Relaxed surfaces of V6O13 (Fmmm)

Miller indices refer to the conventional cell with roughly a = 3.8 Å, b = 12.0 Å, c = 20.1 Å. A slab's termination, or an adsorbate's site, needn't be the most stable one. Unless it was free, the lattice is the bulk crystal's, which may come from another functional.

A (001) slab (26 O and 12 V atoms), relaxed in r2SCAN with the first 14 atoms held:
38
Lattice="3.6717 0 0 1.8358 5.9066 0 0 0 32.4592" pbc="T T F"
O 3.672 1.792 13.237
O 1.836 4.114 13.237
V 3.672 1.737 14.877
V 1.836 4.17 14.877
O 0 0 15.175
O 1.836 2.086 15.269
O 3.672 3.821 15.269
O 3.672 2.086 17.19
O 1.836 3.821 17.19
O 1.836 0 17.284
V 1.836 1.737 17.582
V 3.672 4.17 17.582
O 1.836 1.792 19.222
O 3.672 4.114 19.222
O 0 0 7.187
O 1.836 2.171 7.25
O 3.672 3.736 7.25
V 3.672 1.742 7.664
V 1.836 4.164 7.664
O 3.672 1.71 9.292
O 1.836 4.197 9.292
O 0 0 11.306
V 3.672 1.748 11.285
O 1.836 2.116 11.259
O 3.672 3.79 11.259
V 1.836 4.158 11.285
O 1.836 0 21.154
V 1.836 1.748 21.175
O 3.672 2.116 21.2
O 1.836 3.79 21.2
V 3.672 4.158 21.175
O 1.836 1.71 23.167
O 3.672 4.197 23.167
V 1.836 1.742 24.795
V 3.672 4.165 24.795
O 3.672 2.171 25.209
O 1.836 3.735 25.209
O 1.836 0 25.274
